Relaxed structures from a DFT study of O at the Σ7 (321)[-111] symmetric tilt grain boundary in bcc Mo

They can include metastable forms and reference structures, such as a clean host or a free molecule. Learned potentials proposed many of the starting structures, and made any amorphous part.

A periodic cell (Mo150O), relaxed in r2SCAN with the first 20 atoms held:
151
Lattice="7.2764 6.8065 0 -6.3669 6.8065 0 0 0 25.7458" pbc="T T T"
Mo -0.894 1.156 0.536
Mo -4.533 7.961 0.536
Mo -1.804 7.962 0.536
Mo 0.925 7.962 0.536
Mo 3.654 7.962 0.536
Mo -1.869 3.673 0.943
Mo 0.859 3.672 0.943
Mo 3.588 3.673 0.943
Mo -0.05 10.479 0.943
Mo 2.678 10.479 0.943
Mo 0.036 1.312 23.963
Mo -3.602 8.119 23.963
Mo -0.873 8.119 23.963
Mo 1.855 8.119 23.963
Mo 4.584 8.119 23.963
Mo -2.767 5.698 24.999
Mo -0.039 5.698 24.999
Mo 2.69 5.698 24.999
Mo 5.419 5.698 24.999
Mo 1.78 12.504 24.999
Mo -5.472 5.977 2.039
Mo -2.744 5.978 2.039
Mo -0.015 5.978 2.04
Mo 2.714 5.978 2.039
Mo 5.442 5.978 2.039
Mo -0.018 1.651 2.895
Mo -3.655 8.457 2.897
Mo -0.926 8.456 2.895
Mo 1.802 8.456 2.897
Mo 4.53 8.457 2.897
Mo -3.649 4.032 3.627
Mo -0.92 4.032 3.628
Mo 1.81 4.032 3.628
Mo -1.828 10.839 3.629
Mo 0.9 10.839 3.63
Mo -4.576 6.455 4.532
Mo -1.848 6.454 4.532
Mo 0.881 6.455 4.533
Mo 3.609 6.453 4.532
Mo 6.338 6.453 4.53
Mo -1.849 2.081 5.366
Mo 0.883 2.08 5.365
Mo -2.753 8.886 5.36
Mo -0.026 8.887 5.364
Mo 2.7 8.887 5.366
Mo -2.747 4.491 6.189
Mo -0.02 4.494 6.184
Mo 2.707 4.49 6.183
Mo -0.931 11.296 6.185
Mo 1.8 11.296 6.185
Mo -0.026 0.11 7.036
Mo -3.66 6.918 7.038
Mo -0.929 6.921 7.043
Mo 1.795 6.921 7.043
Mo 4.522 6.921 7.038
Mo -0.936 2.533 7.9
Mo 1.793 2.533 7.889
Mo -1.84 9.338 7.893
Mo 0.886 9.341 7.899
Mo 3.607 9.342 7.902
Mo -4.568 4.946 8.707
Mo -1.839 4.948 8.705
Mo 0.884 4.948 8.707
Mo 3.61 4.946 8.704
Mo -0.024 11.752 8.7
Mo -5.47 7.377 9.534
Mo -2.734 7.38 9.541
Mo 5.432 7.39 9.543
Mo -0.007 7.381 9.561
Mo 2.709 7.392 9.557
Mo -0.053 2.98 10.437
Mo 2.697 2.969 10.446
Mo -2.771 2.992 10.48
Mo -0.924 9.796 10.466
Mo 1.788 9.8 10.495
Mo -3.667 5.372 11.141
Mo 4.495 5.366 11.122
Mo 0.865 12.178 11.12
Mo -0.942 5.355 11.16
Mo 1.779 5.352 11.164
Mo -0.935 1.027 12.026
Mo -4.567 7.854 12.032
Mo -1.804 7.881 12.071
Mo 0.921 7.87 12.086
Mo 3.637 7.862 12.086
Mo 0.889 3.315 13.123
Mo -2.658 10.114 13.099
Mo 5.418 5.752 13.445
Mo 1.766 12.588 13.449
Mo -2.804 5.818 13.469
Mo -0.065 5.8 13.493
Mo 2.698 5.814 13.475
Mo -1.833 3.258 13.586
Mo 0.027 10.011 13.671
Mo 2.747 10.037 13.682
Mo 6.329 7.751 14.839
Mo 0.907 7.746 14.927
Mo 3.65 7.747 14.917
Mo -4.543 7.811 14.893
Mo -1.844 7.792 14.912
O 1.518 3.116 15.116
Mo -3.656 5.208 15.774
Mo 1.794 5.202 15.79
Mo 4.555 5.2 15.78
Mo -0.974 5.26 15.806
Mo 0.914 12.021 15.769
Mo -0.038 2.839 16.47
Mo -0.896 9.639 16.538
Mo 1.815 9.632 16.501
Mo 4.541 9.635 16.491
Mo 2.836 2.813 16.68
Mo -5.443 7.187 17.401
Mo -2.711 7.187 17.426
Mo 0.017 7.194 17.424
Mo 2.748 7.187 17.411
Mo 5.482 7.192 17.391
Mo 2.744 11.539 18.249
Mo -1.809 4.728 18.255
Mo 0.918 4.747 18.263
Mo 3.669 4.754 18.268
Mo 0.021 11.549 18.253
Mo -0.91 2.313 19.056
Mo 1.825 2.311 19.068
Mo -1.781 9.109 19.115
Mo 0.928 9.114 19.07
Mo 3.648 9.111 19.061
Mo -3.626 6.664 19.925
Mo -0.899 6.66 19.931
Mo 1.832 6.663 19.929
Mo 4.568 6.672 19.926
Mo 0.925 13.474 19.92
Mo -2.715 4.219 20.791
Mo 0.015 4.214 20.796
Mo 2.746 4.222 20.797
Mo -0.887 11.031 20.799
Mo 1.836 11.029 20.79
Mo 0.909 1.807 21.579
Mo -2.726 8.612 21.578
Mo 0.016 8.61 21.587
Mo 2.739 8.612 21.577
Mo 5.463 8.609 21.576
Mo -4.545 6.128 22.434
Mo -1.817 6.126 22.434
Mo 0.913 6.128 22.435
Mo 3.641 6.128 22.436
Mo 6.372 6.129 22.435
Mo -0.918 3.741 23.404
Mo 1.811 3.74 23.405
Mo -1.826 10.547 23.407
Mo 0.902 10.547 23.406
Mo 3.63 10.546 23.403

A periodic cell (Mo150O), relaxed in r2SCAN with the first 20 atoms held:
151
Lattice="7.2764 6.8065 0 -6.3669 6.8065 0 0 0 25.7458" pbc="T T T"
Mo -0.894 1.156 0.536
Mo -4.533 7.961 0.536
Mo -1.804 7.962 0.536
Mo 0.925 7.962 0.536
Mo 3.654 7.962 0.536
Mo -1.869 3.673 0.943
Mo 0.859 3.672 0.943
Mo 3.588 3.673 0.943
Mo -0.05 10.479 0.943
Mo 2.678 10.479 0.943
Mo 0.036 1.312 23.963
Mo -3.602 8.119 23.963
Mo -0.873 8.119 23.963
Mo 1.855 8.119 23.963
Mo 4.584 8.119 23.963
Mo -2.767 5.698 24.999
Mo -0.039 5.698 24.999
Mo 2.69 5.698 24.999
Mo 5.419 5.698 24.999
Mo 1.78 12.504 24.999
Mo -5.466 5.977 2.04
Mo -2.736 5.976 2.04
Mo -0.007 5.977 2.04
Mo 2.722 5.977 2.04
Mo 5.45 5.976 2.039
Mo -0.009 1.65 2.897
Mo -3.645 8.455 2.897
Mo -0.917 8.455 2.898
Mo 1.811 8.457 2.897
Mo 4.539 8.456 2.898
Mo -3.637 4.03 3.631
Mo -0.907 4.031 3.631
Mo 1.822 4.03 3.631
Mo -1.817 10.837 3.632
Mo 0.912 10.837 3.631
Mo -4.563 6.453 4.534
Mo -1.834 6.452 4.535
Mo 0.895 6.453 4.535
Mo 3.622 6.452 4.534
Mo 6.352 6.453 4.535
Mo -1.83 2.077 5.369
Mo 0.9 2.077 5.365
Mo -2.739 8.885 5.367
Mo -0.011 8.885 5.367
Mo 2.717 8.886 5.371
Mo -2.728 4.492 6.189
Mo -0.001 4.488 6.186
Mo 2.726 4.487 6.187
Mo -0.912 11.294 6.188
Mo 1.817 11.294 6.191
Mo -0.005 0.11 7.041
Mo -3.639 6.916 7.043
Mo -0.909 6.919 7.047
Mo 1.812 6.918 7.044
Mo 4.542 6.915 7.041
Mo -0.913 2.531 7.899
Mo 1.819 2.527 7.897
Mo -1.817 9.334 7.899
Mo 0.904 9.34 7.907
Mo 3.633 9.334 7.903
Mo -4.543 4.943 8.707
Mo -1.814 4.942 8.707
Mo 0.911 4.941 8.712
Mo 3.636 4.943 8.705
Mo -0.001 11.748 8.708
Mo -5.439 7.375 9.543
Mo 5.466 7.378 9.549
Mo -2.706 7.374 9.56
Mo 0.01 7.383 9.568
Mo 2.729 7.387 9.552
Mo -2.745 2.973 10.461
Mo -0.006 2.963 10.466
Mo 2.756 2.974 10.456
Mo -0.911 9.791 10.503
Mo 1.806 9.788 10.486
Mo 4.516 5.364 11.123
Mo 0.898 12.175 11.132
Mo -3.645 5.337 11.153
Mo 1.791 5.35 11.156
Mo -0.917 5.359 11.153
Mo 3.635 7.832 12.046
Mo -0.906 1.029 12.055
Mo -4.489 7.841 12.052
Mo -1.766 7.845 12.098
Mo 0.936 7.86 12.107
Mo 1.095 3.257 13.101
Mo -1.887 3.243 13.198
Mo 5.419 5.743 13.444
Mo -0.059 5.7 13.52
Mo -2.795 5.793 13.482
Mo 2.704 5.767 13.475
Mo 1.777 12.569 13.456
Mo -2.674 10.001 13.615
Mo 0.043 10.004 13.703
Mo 2.746 10.036 13.696
O -0.341 3.76 14.511
Mo -1.819 7.732 14.924
Mo 0.918 7.722 14.914
Mo 6.37 7.707 14.901
Mo -4.559 7.75 14.909
Mo 3.676 7.782 14.874
Mo -3.656 5.207 15.806
Mo 4.559 5.207 15.775
Mo 1.866 5.255 15.825
Mo 0.91 12.005 15.775
Mo -0.979 5.273 15.886
Mo 0.028 2.849 16.524
Mo 2.733 2.834 16.517
Mo -0.912 9.627 16.498
Mo 1.817 9.625 16.501
Mo 4.535 9.626 16.534
Mo -5.443 7.195 17.408
Mo -2.73 7.213 17.431
Mo 0.012 7.195 17.433
Mo 2.75 7.182 17.404
Mo 5.482 7.195 17.397
Mo -1.818 4.736 18.282
Mo 0.923 4.745 18.258
Mo 3.665 4.735 18.259
Mo 0.013 11.542 18.251
Mo 2.731 11.544 18.257
Mo -0.9 2.305 19.071
Mo 1.818 2.316 19.069
Mo -1.813 9.117 19.069
Mo 0.918 9.117 19.065
Mo 3.644 9.114 19.066
Mo -3.638 6.668 19.933
Mo -0.904 6.666 19.932
Mo 1.832 6.664 19.927
Mo 4.558 6.666 19.921
Mo 0.917 13.474 19.922
Mo -2.722 4.218 20.798
Mo 0.012 4.221 20.797
Mo 2.743 4.221 20.795
Mo -0.897 11.03 20.793
Mo 1.827 11.026 20.793
Mo 0.908 1.808 21.578
Mo -2.728 8.614 21.576
Mo 0.003 8.612 21.577
Mo 2.73 8.611 21.578
Mo 5.457 8.613 21.576
Mo -4.551 6.128 22.435
Mo -1.821 6.128 22.438
Mo 0.91 6.128 22.436
Mo 3.639 6.128 22.435
Mo 6.366 6.128 22.433
Mo -0.921 3.74 23.404
Mo 1.809 3.741 23.407
Mo -1.829 10.546 23.405
Mo 0.898 10.546 23.403
Mo 3.628 10.547 23.402

A periodic cell (Mo150O), relaxed in r2SCAN with the first 20 atoms held:
151
Lattice="7.2764 6.8065 0 -6.3669 6.8065 0 0 0 25.7458" pbc="T T T"
Mo -0.894 1.156 0.536
Mo -4.533 7.961 0.536
Mo -1.804 7.962 0.536
Mo 0.925 7.962 0.536
Mo 3.654 7.962 0.536
Mo -1.869 3.673 0.943
Mo 0.859 3.672 0.943
Mo 3.588 3.673 0.943
Mo -0.05 10.479 0.943
Mo 2.678 10.479 0.943
Mo 0.036 1.312 23.963
Mo -3.602 8.119 23.963
Mo -0.873 8.119 23.963
Mo 1.855 8.119 23.963
Mo 4.584 8.119 23.963
Mo -2.767 5.698 24.999
Mo -0.039 5.698 24.999
Mo 2.69 5.698 24.999
Mo 5.419 5.698 24.999
Mo 1.78 12.504 24.999
Mo -5.472 5.999 2.04
Mo -2.744 5.998 2.037
Mo -0.016 5.998 2.037
Mo 2.713 5.999 2.037
Mo 5.443 5.999 2.035
Mo -0.019 1.686 2.892
Mo -3.656 8.493 2.89
Mo -0.928 8.493 2.891
Mo 1.8 8.493 2.892
Mo 4.529 8.493 2.892
Mo -3.648 4.072 3.628
Mo -0.92 4.073 3.628
Mo 1.809 4.072 3.627
Mo -1.828 10.88 3.628
Mo 0.9 10.879 3.628
Mo -4.575 6.507 4.527
Mo -1.847 6.507 4.529
Mo 0.883 6.506 4.527
Mo 3.611 6.507 4.529
Mo 6.341 6.507 4.53
Mo -1.846 2.142 5.363
Mo 0.884 2.141 5.361
Mo -2.753 8.949 5.36
Mo -0.025 8.949 5.363
Mo 2.701 8.95 5.364
Mo -2.744 4.56 6.182
Mo -0.015 4.56 6.178
Mo 2.713 4.56 6.178
Mo -0.924 11.367 6.179
Mo 1.804 11.368 6.18
Mo -0.02 0.195 7.033
Mo -3.656 7.002 7.036
Mo -0.923 7.002 7.031
Mo 1.798 7.003 7.037
Mo 4.525 7.003 7.034
Mo -0.93 2.622 7.897
Mo 1.804 2.618 7.899
Mo -1.835 9.43 7.898
Mo 0.888 9.431 7.907
Mo 3.612 9.432 7.902
Mo -4.563 5.038 8.688
Mo -1.831 5.033 8.688
Mo 0.897 5.038 8.684
Mo 3.62 5.038 8.679
Mo -0.013 11.84 8.681
Mo -2.713 7.487 9.526
Mo 5.43 7.499 9.537
Mo -5.467 7.501 9.554
Mo -0.009 7.498 9.555
Mo 2.711 7.505 9.553
Mo -2.739 3.075 10.492
Mo -0.008 3.072 10.479
Mo 2.744 3.07 10.481
Mo -0.911 9.891 10.508
Mo 1.813 9.887 10.524
Mo -3.675 5.48 11.09
Mo -0.952 5.474 11.092
Mo 1.77 5.476 11.084
Mo 4.495 5.494 11.072
Mo 0.856 12.299 11.072
Mo -0.968 1.142 12.047
Mo -4.416 7.919 12.008
Mo -1.772 7.928 12.113
Mo 0.938 7.928 12.113
Mo 3.654 7.92 12.118
Mo 5.411 5.64 13.398
Mo -2.752 5.698 13.422
Mo -0.029 5.705 13.423
Mo 2.708 5.68 13.401
Mo 1.788 12.384 13.415
O 0.575 1.268 13.498
Mo -1.888 3.225 13.809
Mo 0.015 9.943 13.817
Mo -2.695 9.962 13.825
Mo 2.722 9.993 13.8
Mo 0.944 3.269 13.874
Mo -1.802 7.635 14.941
Mo 0.918 7.636 14.924
Mo 3.638 7.622 14.93
Mo 6.311 7.63 14.911
Mo -4.468 7.6 15.007
Mo -3.628 5.132 15.786
Mo -0.906 5.139 15.785
Mo 1.822 5.138 15.774
Mo 4.552 5.133 15.774
Mo 0.911 11.931 15.779
Mo 2.729 2.745 16.53
Mo -0.008 2.751 16.526
Mo 1.815 9.549 16.522
Mo 4.541 9.549 16.508
Mo -0.914 9.552 16.527
Mo -5.448 7.115 17.41
Mo -2.699 7.106 17.448
Mo 0.019 7.112 17.424
Mo 2.747 7.112 17.423
Mo 5.465 7.114 17.419
Mo -1.804 4.665 18.257
Mo 0.927 4.671 18.259
Mo 3.652 4.673 18.261
Mo 0.014 11.476 18.259
Mo 2.74 11.472 18.257
Mo -0.907 2.244 19.079
Mo 1.824 2.248 19.076
Mo -1.812 9.056 19.078
Mo 0.915 9.054 19.076
Mo 3.642 9.052 19.075
Mo -3.631 6.61 19.93
Mo -0.896 6.607 19.938
Mo 1.829 6.61 19.934
Mo 4.558 6.608 19.934
Mo 0.918 13.416 19.936
Mo -2.717 4.18 20.8
Mo 0.011 4.179 20.801
Mo 2.74 4.178 20.8
Mo -0.897 10.986 20.799
Mo 1.832 10.986 20.801
Mo 0.913 1.768 21.58
Mo -2.724 8.575 21.579
Mo 0.004 8.576 21.579
Mo 2.732 8.576 21.577
Mo 5.461 8.576 21.577
Mo -4.548 6.102 22.442
Mo -1.82 6.104 22.44
Mo 0.91 6.102 22.442
Mo 3.639 6.104 22.44
Mo 6.369 6.103 22.438
Mo -0.917 3.726 23.41
Mo 1.812 3.727 23.413
Mo -1.827 10.534 23.411
Mo 0.902 10.534 23.41
Mo 3.631 10.533 23.412

A periodic cell (Mo150O), relaxed in r2SCAN with the first 20 atoms held:
151
Lattice="7.2764 6.8065 0 -6.3669 6.8065 0 0 0 25.7458" pbc="T T T"
Mo -0.894 1.156 0.536
Mo -4.533 7.961 0.536
Mo -1.804 7.962 0.536
Mo 0.925 7.962 0.536
Mo 3.654 7.962 0.536
Mo -1.869 3.673 0.943
Mo 0.859 3.672 0.943
Mo 3.588 3.673 0.943
Mo -0.05 10.479 0.943
Mo 2.678 10.479 0.943
Mo 0.036 1.312 23.963
Mo -3.602 8.119 23.963
Mo -0.873 8.119 23.963
Mo 1.855 8.119 23.963
Mo 4.584 8.119 23.963
Mo -2.767 5.698 24.999
Mo -0.039 5.698 24.999
Mo 2.69 5.698 24.999
Mo 5.419 5.698 24.999
Mo 1.78 12.504 24.999
Mo -5.47 5.975 2.038
Mo -2.74 5.974 2.038
Mo -0.013 5.975 2.039
Mo 2.716 5.974 2.038
Mo 5.446 5.976 2.038
Mo -0.013 1.647 2.896
Mo -3.65 8.452 2.896
Mo -0.922 8.452 2.897
Mo 1.806 8.453 2.896
Mo 4.534 8.453 2.897
Mo -3.644 4.026 3.628
Mo -0.913 4.028 3.63
Mo 1.816 4.028 3.629
Mo -1.824 10.834 3.63
Mo 0.905 10.833 3.628
Mo -4.57 6.448 4.532
Mo -1.841 6.448 4.533
Mo 0.888 6.449 4.533
Mo 3.615 6.448 4.532
Mo 6.345 6.448 4.532
Mo -1.837 2.073 5.366
Mo 0.892 2.072 5.362
Mo -2.747 8.879 5.365
Mo -0.02 8.881 5.366
Mo 2.709 8.882 5.37
Mo -2.738 4.487 6.186
Mo -0.011 4.483 6.183
Mo 2.716 4.481 6.185
Mo -0.921 11.288 6.185
Mo 1.809 11.291 6.189
Mo -0.013 0.103 7.037
Mo -3.648 6.912 7.042
Mo -0.922 6.912 7.045
Mo 1.8 6.911 7.04
Mo 4.53 6.907 7.035
Mo -0.93 2.523 7.893
Mo 1.809 2.52 7.893
Mo -1.829 9.328 7.899
Mo 0.891 9.332 7.904
Mo 3.62 9.328 7.896
Mo -4.552 4.932 8.705
Mo -1.829 4.937 8.704
Mo 0.893 4.932 8.708
Mo 3.624 4.933 8.7
Mo -0.009 11.74 8.701
Mo -5.45 7.364 9.538
Mo 2.717 7.379 9.544
Mo 5.455 7.365 9.535
Mo -2.721 7.367 9.563
Mo -0.004 7.377 9.566
Mo -0.011 2.949 10.447
Mo -2.755 2.965 10.479
Mo 2.73 2.965 10.461
Mo -0.927 9.783 10.494
Mo 1.792 9.786 10.481
Mo 1.784 5.346 11.14
Mo 4.516 5.352 11.115
Mo 0.893 12.163 11.132
Mo -3.647 5.342 11.155
Mo -0.92 5.347 11.17
Mo -0.912 1.007 12.034
Mo 3.615 7.812 12.022
Mo -4.519 7.835 12.068
Mo -1.794 7.844 12.095
Mo 0.909 7.845 12.095
Mo -1.899 3.207 13.113
Mo 0.95 3.258 13.055
Mo 2.736 5.784 13.439
Mo 5.429 5.762 13.444
Mo -2.767 5.75 13.49
Mo -0.047 5.751 13.507
Mo 1.786 12.563 13.462
Mo -2.704 10.022 13.669
Mo 0.02 10.02 13.689
Mo 2.722 10.033 13.661
Mo -0.876 0.953 14.877
O 0.324 4.125 14.882
Mo 0.934 7.75 14.919
Mo -4.534 7.765 14.915
Mo -1.813 7.75 14.917
Mo 3.684 7.783 14.869
Mo -3.656 5.234 15.82
Mo 1.861 5.189 15.775
Mo 4.564 5.213 15.776
Mo 0.915 12.018 15.78
Mo -1.011 5.322 15.908
Mo 0.031 2.828 16.527
Mo -0.894 9.633 16.503
Mo 1.827 9.634 16.492
Mo 4.559 9.64 16.487
Mo 2.789 2.802 16.568
Mo -5.442 7.207 17.412
Mo 0.029 7.193 17.423
Mo 2.768 7.193 17.399
Mo 5.483 7.206 17.395
Mo -2.729 7.225 17.452
Mo 3.665 4.75 18.247
Mo 0.02 11.553 18.249
Mo -1.818 4.735 18.288
Mo 0.93 4.749 18.271
Mo 2.74 11.545 18.258
Mo -0.902 2.31 19.07
Mo 1.821 2.323 19.086
Mo -1.798 9.121 19.082
Mo 0.923 9.124 19.066
Mo 3.641 9.117 19.062
Mo -3.638 6.669 19.938
Mo -0.9 6.672 19.937
Mo 1.835 6.669 19.926
Mo 4.563 6.673 19.919
Mo 0.918 13.475 19.923
Mo -2.721 4.223 20.803
Mo 0.013 4.226 20.805
Mo 2.746 4.226 20.795
Mo -0.897 11.035 20.792
Mo 1.827 11.026 20.794
Mo 0.908 1.811 21.58
Mo -2.726 8.618 21.582
Mo 0.007 8.614 21.58
Mo 2.733 8.615 21.576
Mo 5.457 8.617 21.574
Mo -4.551 6.131 22.438
Mo -1.82 6.13 22.439
Mo 0.912 6.13 22.436
Mo 3.64 6.132 22.434
Mo 6.367 6.13 22.434
Mo -0.919 3.742 23.406
Mo 1.811 3.742 23.408
Mo -1.828 10.548 23.406
Mo 0.899 10.548 23.402
Mo 3.629 10.548 23.402

A periodic cell (Mo150O), relaxed in r2SCAN with the first 20 atoms held:
151
Lattice="7.2764 6.8065 0 -6.3669 6.8065 0 0 0 25.7458" pbc="T T T"
Mo -0.894 1.156 0.536
Mo -4.533 7.961 0.536
Mo -1.804 7.962 0.536
Mo 0.925 7.962 0.536
Mo 3.654 7.962 0.536
Mo -1.869 3.673 0.943
Mo 0.859 3.672 0.943
Mo 3.588 3.673 0.943
Mo -0.05 10.479 0.943
Mo 2.678 10.479 0.943
Mo 0.036 1.312 23.963
Mo -3.602 8.119 23.963
Mo -0.873 8.119 23.963
Mo 1.855 8.119 23.963
Mo 4.584 8.119 23.963
Mo -2.767 5.698 24.999
Mo -0.039 5.698 24.999
Mo 2.69 5.698 24.999
Mo 5.419 5.698 24.999
Mo 1.78 12.504 24.999
Mo -5.463 6.009 2.037
Mo -2.735 6.012 2.038
Mo -0.006 6.011 2.038
Mo 2.725 6.01 2.036
Mo 5.455 6.009 2.037
Mo -0.008 1.706 2.886
Mo -3.647 8.512 2.889
Mo -0.918 8.512 2.889
Mo 1.81 8.513 2.889
Mo 4.539 8.515 2.89
Mo -3.634 4.096 3.626
Mo -0.905 4.094 3.625
Mo 1.824 4.093 3.627
Mo -1.814 10.9 3.627
Mo 0.915 10.899 3.629
Mo -4.56 6.538 4.528
Mo -1.833 6.538 4.528
Mo 0.9 6.535 4.524
Mo 3.632 6.534 4.523
Mo 6.359 6.536 4.526
Mo -1.826 2.172 5.354
Mo 0.902 2.176 5.361
Mo -2.734 8.982 5.361
Mo -0.004 8.986 5.362
Mo 2.724 8.981 5.358
Mo -2.728 4.599 6.172
Mo 0.005 4.601 6.171
Mo 2.742 4.595 6.174
Mo -0.896 11.405 6.179
Mo 1.831 11.409 6.181
Mo 0.014 0.234 7.042
Mo 1.834 7.045 7.027
Mo 4.559 7.044 7.029
Mo -3.638 7.057 7.042
Mo -0.906 7.051 7.029
Mo -0.904 2.668 7.892
Mo 1.839 2.668 7.89
Mo -1.805 9.471 7.904
Mo 0.928 9.476 7.895
Mo 3.649 9.474 7.898
Mo -4.525 5.088 8.692
Mo -1.83 5.122 8.652
Mo 0.932 5.096 8.653
Mo 3.671 5.074 8.677
Mo 0.03 11.893 8.678
Mo 2.767 7.542 9.544
Mo 0.047 7.552 9.537
Mo -5.409 7.537 9.593
Mo -2.672 7.55 9.572
Mo 5.478 7.543 9.552
Mo -0.089 3.271 10.316
Mo -2.697 3.114 10.516
Mo 2.835 3.116 10.529
Mo -0.826 9.933 10.494
Mo 1.886 9.916 10.516
Mo -3.639 5.512 11.082
Mo -0.918 5.548 11.07
Mo 1.826 5.544 11.054
Mo 4.548 5.524 11.071
Mo 0.899 12.309 11.081
O 1.009 1.968 11.364
Mo -0.806 1.113 12.14
Mo 3.768 7.912 12.142
Mo 1.111 7.951 12.127
Mo -1.482 7.971 12.177
Mo -3.976 7.887 12.478
Mo -2.734 5.548 13.416
Mo -0.01 5.607 13.415
Mo 2.717 5.586 13.39
Mo 5.452 5.617 13.399
Mo 1.786 12.371 13.405
Mo -1.813 3.094 13.885
Mo -2.742 9.94 13.95
Mo -0.015 9.919 13.882
Mo 2.736 9.916 13.866
Mo 0.89 3.164 14.05
Mo -1.87 7.561 14.923
Mo 0.867 7.571 14.907
Mo 3.594 7.561 14.923
Mo 6.326 7.559 14.918
Mo -4.601 7.544 14.966
Mo -3.657 5.076 15.791
Mo -0.935 5.1 15.796
Mo 1.798 5.09 15.788
Mo 4.532 5.087 15.785
Mo 0.891 11.882 15.786
Mo -0.034 2.696 16.538
Mo -0.938 9.495 16.534
Mo 1.785 9.497 16.524
Mo 4.515 9.493 16.527
Mo 2.714 2.692 16.566
Mo -5.479 7.063 17.437
Mo -2.744 7.066 17.429
Mo -0.014 7.07 17.421
Mo 2.714 7.07 17.419
Mo 5.443 7.066 17.426
Mo -1.83 4.625 18.267
Mo 0.9 4.631 18.268
Mo 3.63 4.632 18.266
Mo -0.01 11.432 18.267
Mo 2.72 11.428 18.268
Mo -0.93 2.213 19.084
Mo 1.802 2.215 19.087
Mo -1.831 9.017 19.086
Mo 0.893 9.018 19.078
Mo 3.62 9.015 19.077
Mo -3.645 6.578 19.938
Mo -0.917 6.579 19.935
Mo 1.81 6.579 19.934
Mo 4.538 6.579 19.935
Mo 0.902 13.384 19.936
Mo -2.733 4.158 20.808
Mo -0.005 4.156 20.809
Mo 2.724 4.157 20.807
Mo -0.912 10.963 20.805
Mo 1.817 10.961 20.805
Mo 0.904 1.747 21.581
Mo -2.734 8.555 21.582
Mo -0.005 8.554 21.581
Mo 2.723 8.555 21.579
Mo 5.45 8.552 21.577
Mo -4.558 6.091 22.446
Mo -1.829 6.09 22.446
Mo 0.899 6.091 22.446
Mo 3.628 6.091 22.445
Mo 6.357 6.089 22.445
Mo -0.921 3.719 23.415
Mo 1.807 3.72 23.415
Mo -1.832 10.526 23.416
Mo 0.897 10.526 23.414
Mo 3.625 10.525 23.414
